Relaxed point defects in BaAu2O4 (Cmmm)

Each is one defect in a periodic cell, named by the atoms that it adds and removes. Nearby atoms may have rearranged, and its site needn't be the most stable one. Unless it was free, the lattice is the bulk crystal's, which may come from another functional.

O in place of one Au atom (Au15Ba8O33, charge -1), loosely relaxed in r2SCAN:
56
Lattice="5.9512 -6.9526 -5.9432 5.9512 6.9526 -5.9432 5.9512 -6.9526 5.9432" pbc="T T T"
O 10.408 -1.749 -10.268
O 13.382 -1.74 -10.267
Au 11.895 -1.853 -8.919
Au 9.058 1.637 -8.855
O 10.406 -1.824 -7.574
O 13.383 -1.821 -7.573
O 10.175 1.606 -7.281
Ba 11.895 -6.934 -5.933
Ba 8.957 -3.477 -5.922
Ba 14.839 -3.478 -5.918
O 10.315 -5.218 -4.37
O 13.482 -5.224 -4.366
O 10.41 -8.673 -4.325
O 13.38 -8.679 -4.327
O 4.456 -1.719 -4.337
O 7.428 -1.722 -4.337
O 10.399 -1.736 -4.345
O 4.443 1.735 -4.314
O 7.435 1.741 -4.314
O 4.693 -5.299 -4.236
O 7.185 -5.285 -4.239
O 5.96 -4.511 -3.922
Au 11.897 -5.153 -3.079
Au 11.894 -8.769 -2.976
Au 8.919 -8.634 -2.973
Au 14.87 -8.64 -2.975
Au 5.942 -1.775 -2.979
Au 11.893 -1.811 -3.011
Au 8.918 -1.66 -2.989
Au 5.939 1.804 -2.971
Au 8.785 -5.317 -2.915
Au 2.963 1.663 -2.945
Au 8.914 1.666 -2.945
O 10.407 -5.236 -1.732
O 13.385 -5.244 -1.73
O 10.408 -8.711 -1.623
O 13.381 -8.717 -1.623
O 10.408 -1.759 -1.648
O 13.378 -1.755 -1.648
O 4.453 -1.701 -1.632
O 7.43 -1.701 -1.632
O 4.463 1.724 -1.611
O 7.414 1.729 -1.611
O 10.379 1.71 -1.563
O 7.661 -5.352 -1.345
Ba 5.945 -6.793 -0.158
Ba 11.899 -6.928 -0.04
Ba 3.007 -3.5 -0.015
Ba 8.877 -3.505 -0.016
Ba 11.889 -0.109 -0.033
O 7.435 -8.688 1.598
O 4.471 -5.178 1.687
O 7.406 -5.179 1.687
Au 8.918 -8.608 2.954
Au 5.938 -5.139 3.042
O 7.448 -5.242 4.38

O in place of one Au atom (Au15Ba8O33, charge -3), loosely relaxed in r2SCAN:
56
Lattice="5.9512 -6.9526 -5.9432 5.9512 6.9526 -5.9432 5.9512 -6.9526 5.9432" pbc="T T T"
O 10.414 -1.856 -10.24
O 13.388 -1.91 -10.243
Au 11.898 -1.956 -8.898
Au 8.933 -1.729 -8.892
Au 8.933 1.577 -8.838
O 13.39 -1.895 -7.555
O 10.416 -1.873 -7.548
O 10.196 1.576 -7.343
Ba 11.9 -6.91 -5.88
Ba 8.863 -3.557 -5.809
Ba 6.111 -6.808 -5.729
O 5.108 -4.474 -4.701
O 7.844 -5.558 -4.475
O 16.099 -5.595 -4.453
O 10.422 -8.681 -4.307
O 13.39 -8.689 -4.305
O 10.523 -5.161 -4.329
O 13.397 -5.211 -4.319
O 7.394 -1.719 -4.311
O 10.377 -1.652 -4.303
O 4.416 -1.548 -4.301
O 7.434 1.687 -4.318
O 4.472 1.758 -4.307
Au 11.905 -8.756 -2.95
Au 8.92 -8.687 -2.957
Au 5.905 -1.765 -2.962
Au 11.865 -1.719 -2.955
Au 8.888 -1.633 -2.955
Au 2.981 1.705 -2.959
Au 8.935 1.651 -2.973
Au 5.959 1.776 -2.956
Au 9.02 -5.39 -2.937
Au 11.951 -5.061 -2.934
O 10.414 -8.675 -1.603
O 13.387 -8.694 -1.594
O 7.389 -1.759 -1.605
O 10.375 -1.676 -1.609
O 4.433 -1.647 -1.597
O 4.469 1.73 -1.602
O 7.451 1.657 -1.613
O 10.51 -5.125 -1.535
O 13.394 -5.145 -1.537
O 7.747 -5.445 -1.448
Ba 5.989 -6.777 -0.237
Ba 8.899 -3.532 -0.078
Ba 11.894 -6.907 -0.022
Ba 3.032 -3.513 -0.046
Ba 8.962 -10.468 0.097
O 7.41 -8.603 1.644
O 4.481 -5.16 1.637
O 7.44 -5.147 1.645
Au 8.886 -8.522 2.996
Au 5.953 -5.11 2.991
O 7.405 -8.645 4.343
O 4.452 -5.189 4.317
O 7.448 -5.17 4.329

O in place of one Au atom (Au15Ba8O33, charge -2, atomic moments summing to 0.9 μB), loosely relaxed in r2SCAN:
56
Lattice="5.9512 -6.9526 -5.9432 5.9512 6.9526 -5.9432 5.9512 -6.9526 5.9432" pbc="T T T"
O 13.411 -1.852 -10.244
O 10.439 -1.82 -10.248
Au 11.92 -1.921 -8.901
Au 8.952 -1.708 -8.902
Au 8.899 1.58 -8.809
O 13.41 -1.869 -7.552
O 10.435 -1.85 -7.558
O 10.117 1.537 -7.294
Ba 11.905 -6.919 -5.9
Ba 8.906 -3.505 -5.86
Ba 14.885 -3.489 -5.877
Ba 6.095 -6.917 -5.836
O 5.218 -4.607 -4.544
O 7.641 -5.405 -4.429
O 10.437 -8.683 -4.307
O 13.406 -8.672 -4.309
O 16.177 -5.639 -4.333
O 10.418 -5.205 -4.349
O 13.391 -5.186 -4.326
O 7.422 -1.71 -4.319
O 10.399 -1.675 -4.318
O 4.447 -1.645 -4.32
O 4.481 1.744 -4.307
O 7.453 1.714 -4.304
Au 11.922 -8.755 -2.955
Au 8.944 -8.672 -2.954
Au 11.882 -5.083 -2.983
Au 5.935 -1.777 -2.969
Au 11.889 -1.741 -2.978
Au 8.915 -1.626 -2.967
Au 2.988 1.692 -2.957
Au 5.968 1.792 -2.954
Au 8.894 -5.346 -2.95
Au 8.942 1.667 -2.949
O 10.435 -8.699 -1.6
O 13.408 -8.682 -1.605
O 10.427 -5.189 -1.609
O 13.329 -5.118 -1.587
O 4.454 -1.684 -1.613
O 7.419 -1.721 -1.616
O 10.405 -1.684 -1.623
O 4.477 1.73 -1.606
O 7.451 1.703 -1.598
O 7.671 -5.354 -1.439
Ba 5.967 -6.777 -0.206
Ba 8.904 -3.512 -0.057
Ba 11.899 -6.907 -0.02
Ba 3.028 -3.505 -0.023
O 7.435 -8.642 1.622
O 4.488 -5.166 1.665
O 7.44 -5.156 1.657
Au 8.915 -8.565 2.976
Au 5.964 -5.114 3.012
O 7.431 -8.657 4.321
O 7.466 -5.188 4.344
O 4.464 -5.197 4.353

Ba in place of one O atom (Au16Ba9O31, charge +2), relaxed in r2SCAN:
56
Lattice="5.9512 -6.9526 -5.9432 5.9512 6.9526 -5.9432 5.9512 -6.9526 5.9432" pbc="T T T"
O 10.4 -1.781 -10.216
Au 11.92 -1.77 -8.9
Au 8.932 -1.698 -8.858
O 10.406 1.717 -7.613
O 10.457 -1.709 -7.539
Ba 5.991 0.208 -5.975
Ba 9.439 -3.496 -5.928
Ba 14.372 -3.467 -5.949
O 13.413 -5.322 -4.397
O 4.663 -5.225 -4.358
O 4.468 -1.817 -4.358
O 10.425 -8.743 -4.28
O 13.41 -8.742 -4.268
O 7.476 -8.641 -4.29
O 10.367 -5.292 -4.302
O 7.43 -1.898 -4.347
O 10.425 -1.69 -4.302
O 4.423 1.674 -4.27
O 7.467 1.72 -4.296
Au 14.97 -5.315 -3.075
Au 11.93 -5.177 -3.035
Au 5.942 -1.879 -2.972
Au 11.894 -1.789 -2.951
Au 8.909 -1.727 -2.978
Au 5.952 1.738 -2.965
Au 11.914 -8.797 -2.945
Au 8.948 -8.61 -2.934
Au 8.852 -5.302 -2.909
Au 6.152 -5.189 -2.928
Au 2.97 1.63 -2.893
Au 8.934 1.662 -2.932
O 13.474 -5.221 -1.744
O 10.439 -8.762 -1.562
O 13.385 -8.757 -1.556
O 7.431 -8.585 -1.607
O 10.522 -5.138 -1.633
O 4.453 -1.772 -1.647
O 7.428 -1.841 -1.633
O 10.378 -1.744 -1.622
O 4.505 1.632 -1.592
O 7.417 1.653 -1.616
O 13.382 -12.131 -1.507
O 7.49 -5.236 -1.501
Ba 11.875 -10.435 0.016
Ba 5.907 -6.86 0.035
Ba 3.007 -3.498 -0.022
Ba 8.94 -3.51 0.045
Ba 11.805 -0.231 0.009
Ba 5.956 -0.126 0.019
O 7.399 -8.635 1.632
O 4.481 -5.187 1.685
O 7.443 -5.215 1.709
Au 8.924 -8.632 2.949
Au 5.956 -5.148 3.034
O 7.458 -8.682 4.313
O 4.457 -5.175 4.394

Ba in place of one O atom (Au16Ba9O31, charge +1, atomic moments summing to 0.9 μB), relaxed in r2SCAN:
56
Lattice="5.9512 -6.9526 -5.9432 5.9512 6.9526 -5.9432 5.9512 -6.9526 5.9432" pbc="T T T"
O 10.396 -1.824 -10.225
Au 9.003 1.631 -8.981
Au 11.913 -1.81 -8.902
Au 8.928 -1.742 -8.868
O 10.45 -1.75 -7.544
O 10.326 1.705 -7.53
Ba 5.927 -3.486 -5.908
Ba 9.449 -3.509 -5.887
Ba 14.382 -3.487 -5.909
O 13.417 -5.339 -4.393
O 4.568 -5.202 -4.392
O 4.467 -1.809 -4.351
O 13.402 -8.78 -4.273
O 7.469 -8.671 -4.29
O 10.42 -8.745 -4.276
O 10.468 -5.277 -4.326
O 7.429 -1.883 -4.345
O 10.425 -1.647 -4.31
O 4.421 1.664 -4.258
O 7.463 1.718 -4.284
Au 8.869 -5.33 -3.027
Au 6.14 -5.172 -3.042
Au 11.959 -5.153 -2.997
Au 5.943 -1.865 -2.965
Au 8.909 -1.694 -2.982
Au 11.892 -1.744 -2.956
Au 5.949 1.733 -2.954
Au 11.909 -8.814 -2.943
Au 8.94 -8.626 -2.929
Au 2.966 1.633 -2.887
Au 8.933 1.67 -2.925
O 13.48 -5.222 -1.684
O 10.433 -8.77 -1.558
O 13.386 -8.785 -1.56
O 7.421 -8.631 -1.605
O 7.492 -5.252 -1.574
O 7.433 -1.812 -1.632
O 4.453 -1.749 -1.64
O 10.376 -1.688 -1.627
O 4.5 1.631 -1.583
O 7.417 1.66 -1.606
O 13.378 -12.136 -1.502
O 10.625 -5.065 -1.544
Ba 5.906 -6.809 -0.046
Ba 11.934 -6.744 -0.039
Ba 8.952 -3.578 -0.041
Ba 3.009 -3.51 -0.034
Ba 11.793 -0.221 0.047
Ba 5.969 -0.117 0.048
O 7.404 -8.615 1.631
O 4.479 -5.184 1.691
O 7.443 -5.223 1.709
Au 8.924 -8.614 2.955
Au 5.956 -5.153 3.035
O 7.452 -8.649 4.314
O 4.461 -5.17 4.397

Ba in place of one Au atom (Au15Ba9O32, charge -1), loosely relaxed in r2SCAN:
56
Lattice="5.9512 -6.9526 -5.9432 5.9512 6.9526 -5.9432 5.9512 -6.9526 5.9432" pbc="T T T"
O 13.382 -1.853 -10.264
O 10.414 -1.845 -10.264
Au 11.898 -1.912 -8.917
O 13.38 -1.856 -7.569
O 10.415 -1.848 -7.569
O 10.214 1.531 -7.419
Ba 8.89 3.408 -5.968
Ba 5.948 -6.936 -5.858
Ba 8.963 -3.549 -5.92
Ba 14.844 -3.542 -5.919
Ba 11.905 -6.909 -5.848
O 7.64 -5.435 -4.468
O 16.166 -5.418 -4.469
O 10.412 -8.731 -4.324
O 13.386 -8.734 -4.326
O 10.446 -5.201 -4.348
O 13.364 -5.198 -4.346
O 10.409 -1.757 -4.318
O 13.39 -1.754 -4.316
O 7.434 -1.556 -4.32
O 4.46 -1.539 -4.322
O 4.469 1.741 -4.324
O 7.436 1.733 -4.324
O 10.415 1.732 -4.319
Au 11.899 -8.815 -2.973
Au 8.918 -8.693 -2.972
Au 14.877 -8.691 -2.973
Au 8.959 -5.417 -2.975
Au 14.851 -5.406 -2.974
Au 11.904 -5.102 -2.974
Ba 5.956 -4.276 -2.97
Au 11.898 -1.819 -2.972
Au 8.934 -1.6 -2.973
Au 5.946 -1.349 -2.973
Au 8.928 1.664 -2.972
Au 5.952 1.822 -2.972
O 10.413 -8.736 -1.621
O 13.386 -8.735 -1.62
O 10.445 -5.206 -1.601
O 13.364 -5.203 -1.601
O 10.408 -1.76 -1.627
O 13.39 -1.756 -1.628
O 7.432 -1.56 -1.626
O 4.463 -1.546 -1.623
O 4.467 1.739 -1.622
O 7.436 1.731 -1.62
O 10.416 1.732 -1.627
O 7.643 -5.441 -1.48
Ba 5.949 -6.939 -0.088
Ba 11.904 -6.91 -0.099
Ba 8.965 -3.55 -0.026
O 7.438 -5.213 1.623
Au 8.914 -8.54 2.972
Au 8.924 -5.282 2.97
Au 5.952 -5.15 2.97
O 7.438 -5.218 4.316

Ba in place of one Au atom (Au15Ba9O32, charge -2, atomic moments summing to 0.9 μB), loosely relaxed in r2SCAN:
56
Lattice="5.9512 -6.9526 -5.9432 5.9512 6.9526 -5.9432 5.9512 -6.9526 5.9432" pbc="T T T"
O 10.415 -1.82 -10.263
O 13.383 -1.828 -10.263
Au 11.899 -1.888 -8.917
O 10.415 -1.82 -7.571
O 13.381 -1.828 -7.569
O 10.239 1.572 -7.433
Ba 8.878 3.425 -5.997
Ba 11.9 -6.981 -5.89
Ba 5.951 -6.91 -5.853
Ba 8.974 -3.526 -5.892
Ba 14.828 -3.528 -5.891
O 7.612 -5.381 -4.454
O 16.191 -5.382 -4.454
O 7.544 -1.602 -4.377
O 10.413 -8.764 -4.321
O 13.385 -8.765 -4.323
O 10.44 -5.263 -4.347
O 13.366 -5.268 -4.346
O 10.432 -1.757 -4.343
O 13.368 -1.762 -4.343
O 4.472 1.759 -4.325
O 7.437 1.75 -4.325
Au 11.9 -8.846 -2.973
Au 8.92 -8.695 -2.972
Au 14.876 -8.693 -2.973
Au 8.94 -5.409 -2.974
Au 14.865 -5.412 -2.972
Au 11.903 -5.173 -2.973
Ba 5.951 -4.113 -2.973
Au 11.899 -1.828 -2.973
Au 8.959 -1.627 -2.973
Au 5.948 -1.174 -2.972
Au 2.979 1.675 -2.974
Au 8.928 1.671 -2.973
Au 5.954 1.836 -2.973
O 10.413 -8.767 -1.624
O 13.385 -8.764 -1.623
O 10.439 -5.265 -1.6
O 13.365 -5.268 -1.6
O 10.431 -1.757 -1.603
O 13.367 -1.763 -1.602
O 4.353 -1.599 -1.568
O 7.544 -1.602 -1.568
O 7.436 1.749 -1.621
O 4.47 1.758 -1.622
O 7.613 -5.379 -1.493
Ba 11.899 -6.981 -0.056
Ba 5.952 -6.909 -0.094
Ba 8.974 -3.526 -0.055
O 10.304 -8.553 1.566
O 4.465 -5.214 1.624
O 7.441 -5.211 1.623
Au 8.889 -8.58 2.971
Au 5.954 -5.148 2.97
O 4.466 -5.212 4.316
O 7.441 -5.214 4.316

Au in place of one O atom (Au17Ba8O31, charge -1), loosely relaxed in r2SCAN:
56
Lattice="5.9512 -6.9526 -5.9432 5.9512 6.9526 -5.9432 5.9512 -6.9526 5.9432" pbc="T T T"
Au 12.014 -1.795 -8.95
Au 9.017 -1.708 -8.923
O 10.552 -1.702 -7.605
O 10.168 1.502 -7.517
Ba 8.921 3.412 -5.971
Ba 11.908 -6.973 -5.866
Ba 14.872 -3.497 -5.905
Ba 9.51 -3.338 -5.93
Au 6.763 -4.44 -5.349
O 7.544 -8.636 -4.354
O 16.057 -5.439 -4.403
O 10.51 -8.79 -4.316
O 13.476 -8.713 -4.31
O 10.323 -5.237 -4.275
O 13.197 -5.14 -4.324
O 4.522 -1.792 -4.32
O 7.51 -1.672 -4.342
O 10.521 -1.579 -4.34
O 10.388 1.723 -4.27
O 7.379 1.789 -4.301
O 4.54 5.043 -4.33
O 4.371 1.668 -4.239
Au 8.619 -5.162 -3.164
Au 5.667 -5.001 -3.124
Au 11.996 -8.813 -2.954
Au 9.025 -8.604 -2.983
Au 14.669 -5.381 -2.962
Au 6.026 -1.817 -2.979
Au 11.987 -1.752 -2.996
Au 3.053 -1.655 -2.968
Au 8.993 -1.625 -3.004
Au 11.743 -5.112 -2.869
Au 2.908 1.707 -2.851
Au 8.866 1.661 -2.946
Au 5.898 1.781 -2.944
O 7.161 -4.93 -1.76
O 10.469 -1.802 -1.669
O 10.489 -8.775 -1.619
O 13.496 -8.676 -1.616
O 7.522 -8.571 -1.644
O 13.273 -5.153 -1.555
O 4.535 -1.817 -1.619
O 7.521 -1.681 -1.644
O 4.46 1.656 -1.552
O 10.331 1.679 -1.563
O 7.383 1.765 -1.593
O 13.272 -12.052 -1.46
O 10.538 -5.177 -1.323
Ba 6.008 -6.762 -0.093
Ba 8.936 -3.617 -0.104
Ba 11.903 -6.967 -0.009
Ba 11.696 -0.263 -0.021
O 7.52 -8.559 1.611
O 7.38 -5.103 1.735
Au 5.877 -5.1 3.062
O 7.503 -8.657 4.318

Au in place of one O atom (Au17Ba8O31, charge -3), relaxed in r2SCAN:
56
Lattice="5.9512 -6.9526 -5.9432 5.9512 6.9526 -5.9432 5.9512 -6.9526 5.9432" pbc="T T T"
Au 11.986 -1.83 -8.936
Au 9.007 -1.741 -8.925
O 10.529 -1.828 -7.572
O 10.003 1.455 -7.335
Ba 5.977 0.007 -5.957
Ba 8.909 3.417 -5.956
Ba 11.934 -6.981 -5.865
Ba 9.285 -3.473 -5.928
Ba 14.792 -3.519 -5.882
Au 6.178 -3.699 -5.636
O 16.09 -5.47 -4.361
O 4.561 5.071 -4.358
O 10.503 -8.752 -4.308
O 13.432 -8.734 -4.307
O 7.498 -8.623 -4.35
O 10.345 -5.294 -4.327
O 13.241 -5.17 -4.348
O 4.497 -1.801 -4.299
O 7.493 -1.728 -4.313
O 10.481 -1.643 -4.328
O 4.518 1.657 -4.31
O 7.429 1.743 -4.321
Au 8.672 -5.273 -3.169
Au 5.847 -5.047 -3.222
Au 8.999 -8.591 -2.963
Au 11.955 -1.727 -2.971
Au 8.976 -1.604 -2.961
Au 11.97 -8.836 -2.934
Au 14.705 -5.395 -2.922
Au 11.769 -5.12 -2.912
Au 6.001 -1.832 -2.949
Au 3.016 -1.638 -2.944
Au 2.99 1.612 -2.922
Au 8.952 1.665 -2.946
Au 5.973 1.754 -2.949
O 7.259 -5.02 -1.723
O 10.472 -8.794 -1.584
O 13.474 -8.777 -1.596
O 7.485 -8.625 -1.614
O 13.255 -5.134 -1.566
O 4.517 -1.782 -1.592
O 7.484 -1.682 -1.602
O 10.477 -1.685 -1.605
O 4.527 1.635 -1.567
O 7.443 1.721 -1.582
O 13.391 -12.071 -1.517
O 10.578 -5.162 -1.35
Ba 5.91 -6.764 -0.148
Ba 8.987 -3.625 -0.098
Ba 11.815 -0.053 0.035
O 7.482 -8.597 1.623
O 4.524 -5.177 1.657
O 7.427 -5.187 1.667
Au 5.971 -5.09 3.039
O 7.456 -8.619 4.354
O 4.484 -5.146 4.392

Au in place of one O atom (Au17Ba8O31, charge -2, atomic moments summing to 0.9 μB), loosely relaxed in r2SCAN:
56
Lattice="5.9512 -6.9526 -5.9432 5.9512 6.9526 -5.9432 5.9512 -6.9526 5.9432" pbc="T T T"
Au 12.033 -1.803 -8.947
Au 9.044 -1.695 -8.927
O 10.571 -1.733 -7.601
O 10.04 1.416 -7.434
Ba 9.453 -3.42 -5.985
Ba 5.965 0.014 -5.954
Ba 8.939 3.399 -5.966
Ba 11.925 -6.956 -5.883
Ba 14.873 -3.51 -5.89
Au 6.641 -4.362 -5.343
O 7.562 -8.626 -4.354
O 16.012 -5.485 -4.362
O 10.514 -1.648 -4.351
O 10.529 -8.795 -4.319
O 13.5 -8.675 -4.315
O 10.278 -5.291 -4.305
O 13.171 -5.089 -4.336
O 4.523 -1.78 -4.317
O 7.515 -1.655 -4.339
O 4.544 1.681 -4.335
O 10.413 1.707 -4.272
O 7.448 1.786 -4.32
O 4.565 5.039 -4.335
Au 8.565 -5.193 -3.188
Au 5.621 -5.003 -3.083
Au 12.019 -8.797 -2.958
Au 9.045 -8.608 -2.981
Au 6.03 -1.809 -2.977
Au 11.988 -1.769 -3.003
Au 8.998 -1.651 -3.003
Au 3.051 -1.633 -2.967
Au 5.964 1.782 -2.96
Au 14.616 -5.383 -2.936
Au 11.695 -5.114 -2.899
Au 2.947 1.678 -2.896
Au 8.905 1.653 -2.935
O 7.136 -4.921 -1.731
O 10.476 -1.836 -1.668
O 10.512 -8.792 -1.618
O 7.54 -8.574 -1.639
O 13.52 -8.626 -1.624
O 13.203 -5.097 -1.559
O 4.536 -1.812 -1.618
O 7.528 -1.679 -1.639
O 4.56 1.648 -1.561
O 7.432 1.761 -1.573
O 10.339 1.678 -1.522
O 13.209 -11.913 -1.398
O 10.48 -5.236 -1.372
Ba 5.98 -6.753 -0.076
Ba 8.943 -3.665 -0.067
Ba 11.71 -0.24 -0.026
O 7.523 -8.549 1.606
O 7.322 -5.064 1.712
Au 5.88 -5.058 3.084
O 7.501 -8.641 4.319

Au in place of one Ba atom (Au17Ba7O32, charge +1), relaxed in r2SCAN:
56
Lattice="5.9512 -6.9526 -5.9432 5.9512 6.9526 -5.9432 5.9512 -6.9526 5.9432" pbc="T T T"
Au 11.902 -1.88 -8.877
Au 8.926 1.674 -8.905
O 10.402 -1.728 -7.581
O 10.424 1.688 -7.576
Ba 11.902 -6.866 -5.941
Ba 8.839 -3.534 -5.944
Ba 11.903 -0.016 -5.945
Au 5.952 5.646 -5.944
O 10.415 -8.647 -4.35
O 13.391 -8.645 -4.351
O 4.528 5.054 -4.356
O 7.374 5.052 -4.355
O 4.444 -5.188 -4.293
O 7.456 -5.184 -4.294
O 10.416 -5.163 -4.3
O 13.389 -5.164 -4.3
O 4.441 -1.685 -4.262
O 7.465 -1.685 -4.262
O 10.403 -1.726 -4.304
O 4.471 1.735 -4.333
O 7.433 1.734 -4.333
O 10.425 1.684 -4.31
Au 11.902 -8.73 -3.006
Au 8.914 -8.57 -3.018
Au 14.891 -8.567 -3.018
Au 8.926 -5.278 -2.962
Au 5.95 -5.189 -2.999
Au 11.902 -5.128 -2.954
Au 11.903 -1.884 -3.01
Au 8.927 1.669 -2.981
Au 5.952 1.821 -2.987
Au 5.952 -1.775 -2.936
Au 2.963 -1.617 -2.925
Au 8.942 -1.615 -2.923
O 10.391 -8.647 -1.679
O 13.414 -8.641 -1.679
O 7.451 -8.682 -1.638
O 7.427 -5.263 -1.634
O 10.42 -5.217 -1.609
O 13.383 -5.214 -1.61
O 10.481 -1.906 -1.588
O 13.325 -1.906 -1.589
O 4.463 -1.693 -1.592
O 7.44 -1.692 -1.592
O 4.465 1.786 -1.642
O 7.439 1.781 -1.642
Ba 9.015 -10.49 -0.002
Ba 11.903 -6.921 -0.002
Ba 3.098 -3.568 0.003
Ba 8.806 -3.567 0.002
O 7.452 -8.679 1.638
O 7.429 -5.266 1.633
Au 8.929 -5.281 2.962
Au 5.951 -5.192 2.998
O 4.445 -5.191 4.294
O 7.458 -5.187 4.292

Au in place of one Ba atom (Au17Ba7O32, charge -1), loosely relaxed in r2SCAN:
56
Lattice="5.9512 -6.9526 -5.9432 5.9512 6.9526 -5.9432 5.9512 -6.9526 5.9432" pbc="T T T"
O 10.4 -1.692 -10.287
O 10.404 1.644 -10.287
Au 11.891 -1.799 -8.948
O 10.409 -1.753 -7.583
O 13.374 -1.779 -7.582
O 10.412 1.679 -7.583
Ba 8.88 -3.539 -5.945
Ba 14.926 -3.55 -5.943
Ba 11.905 -0.027 -5.943
Ba 8.897 3.481 -5.94
O 7.434 -8.668 -4.343
O 10.409 -8.705 -4.328
O 13.375 -8.708 -4.331
O 7.44 -5.304 -4.347
O 10.419 -5.22 -4.333
O 13.38 -5.227 -4.33
O 4.469 -1.775 -4.322
O 7.439 -1.767 -4.324
O 10.423 -1.754 -4.304
O 13.39 -1.759 -4.303
O 7.45 1.74 -4.32
O 10.428 1.689 -4.298
O 4.482 1.768 -4.325
Au 11.893 -8.795 -2.975
Au 8.912 -8.627 -2.982
Au 14.871 -8.619 -2.984
Au 8.919 -5.33 -2.988
Au 14.877 -5.339 -2.983
Au 5.947 -5.236 -3.013
Au 11.898 -5.141 -2.975
Au 5.954 -1.843 -2.969
Au 2.975 -1.675 -2.958
Au 8.934 -1.67 -2.96
Au 2.985 1.63 -2.962
Au 8.943 1.607 -2.954
Au 5.965 1.813 -2.968
Au 11.906 -1.8 -2.939
O 10.409 -8.733 -1.619
O 13.376 -8.734 -1.62
O 7.434 -5.268 -1.644
O 10.412 -5.208 -1.622
O 13.382 -5.215 -1.62
O 4.472 -1.769 -1.613
O 7.437 -1.759 -1.614
O 10.414 -1.713 -1.599
O 10.421 1.632 -1.594
O 4.481 1.734 -1.614
O 7.443 1.705 -1.61
Ba 11.899 -6.967 0
Ba 8.955 -3.462 0
Au 11.901 -0.135 -0.001
Ba 5.947 -0.011 0
O 7.447 -5.26 1.641
Au 5.963 -5.237 3.015
O 7.445 -8.673 4.346
O 7.46 -5.315 4.343

Au in place of one Ba atom (Au17Ba7O32, charge -2, atomic moments summing to 0.9 μB), relaxed in r2SCAN:
56
Lattice="5.9512 -6.9526 -5.9432 5.9512 6.9526 -5.9432 5.9512 -6.9526 5.9432" pbc="T T T"
O 10.461 -1.823 -10.234
O 13.343 -1.828 -10.233
Au 8.919 -1.656 -8.879
Au 8.928 1.678 -8.898
Au 11.901 -1.864 -8.834
O 10.418 -1.755 -7.501
O 13.384 -1.759 -7.499
O 10.415 1.725 -7.549
Ba 11.902 -6.947 -5.942
Ba 8.825 -3.51 -5.944
Ba 5.951 0.003 -5.943
Ba 11.903 -0.013 -5.943
Au 5.95 5.656 -5.942
O 10.418 -1.754 -4.385
O 13.385 -1.755 -4.386
O 4.514 -1.72 -4.372
O 7.387 -1.721 -4.373
O 10.429 -8.692 -4.328
O 13.373 -8.695 -4.329
O 4.451 -5.161 -4.288
O 7.454 -5.164 -4.286
O 10.417 -5.199 -4.312
O 13.391 -5.202 -4.31
O 4.476 1.732 -4.346
O 7.431 1.73 -4.346
O 10.415 1.726 -4.336
Au 11.901 -1.864 -3.052
Au 11.901 -8.76 -2.958
Au 8.929 -5.274 -2.955
Au 5.951 -5.159 -2.977
Au 11.903 -5.138 -2.956
Au 5.95 -1.806 -2.984
Au 8.92 -1.657 -3.007
Au 8.927 1.678 -2.989
Au 5.954 1.814 -2.987
Au 8.931 -8.61 -2.935
O 10.46 -1.828 -1.653
O 13.34 -1.829 -1.651
O 10.465 -8.675 -1.569
O 13.337 -8.676 -1.568
O 7.441 -5.228 -1.608
O 10.425 -5.222 -1.597
O 13.381 -5.222 -1.599
O 4.478 -1.74 -1.614
O 7.422 -1.743 -1.614
O 7.441 1.746 -1.631
O 4.466 1.752 -1.633
Ba 9.029 -10.463 0
Ba 3.008 -3.464 0.001
Ba 8.895 -3.464 0
O 7.442 -5.227 1.607
Au 8.931 -8.608 2.937
Au 8.929 -5.274 2.954
Au 5.954 -5.159 2.977
O 4.451 -5.161 4.286
O 7.456 -5.163 4.287
